Relaxed surfaces of SrCu2SiS4 (I-42m)

Miller indices refer to the conventional cell with roughly a = 6.2 Å, c = 8.1 Å. A slab's termination, or an adsorbate's site, needn't be the most stable one. Unless it was free, the lattice is the bulk crystal's, which may come from another functional.

A (001) slab with CO added as an adsorbate (1 C, 4 Cu, 1 O, 8 S, 2 Si and 2 Sr atoms), relaxed in r2SCAN+rVV10 with the first 9 atoms held:
18
Lattice="6.2107 0 0 0 6.2107 0 0 0 23.4493" pbc="T T F"
S 1.788 1.919 7.158
S 4.423 4.292 7.158
Cu 0 3.105 7.308
Si 3.105 3.105 8.331
Sr 0 0 8.658
S 4.26 1.875 9.666
S 1.95 4.336 9.666
Cu 0 3.105 10.376
Cu 3.105 0 10.573
S 1.153 1.22 11.253
S 5.049 4.978 11.352
Sr 3.08 3.056 12.299
Si 0.034 0.032 12.637
S 4.91 1.237 13.772
S 1.364 5.065 13.797
Cu 3.483 5.74 14.1
C 4.329 4.511 15.22
O 4.757 4.096 16.185

A (001) slab (4 Cu, 8 S, 2 Si and 2 Sr atoms), relaxed in r2SCAN+rVV10 with the first 9 atoms held:
16
Lattice="6.2107 0 0 0 6.2107 0 0 0 23.4493" pbc="T T F"
S 1.788 1.919 7.158
S 4.423 4.292 7.158
Cu 0 3.105 7.308
Si 3.105 3.105 8.331
Sr 0 0 8.658
S 4.26 1.875 9.666
S 1.95 4.336 9.666
Cu 0 3.105 10.376
Cu 3.105 0 10.573
S 1.153 1.227 11.286
S 5.055 4.979 11.291
Sr 3.105 3.099 12.298
Si 0.001 6.21 12.625
Cu 3.105 0.005 13.667
S 4.896 1.185 13.807
S 1.323 5.022 13.795
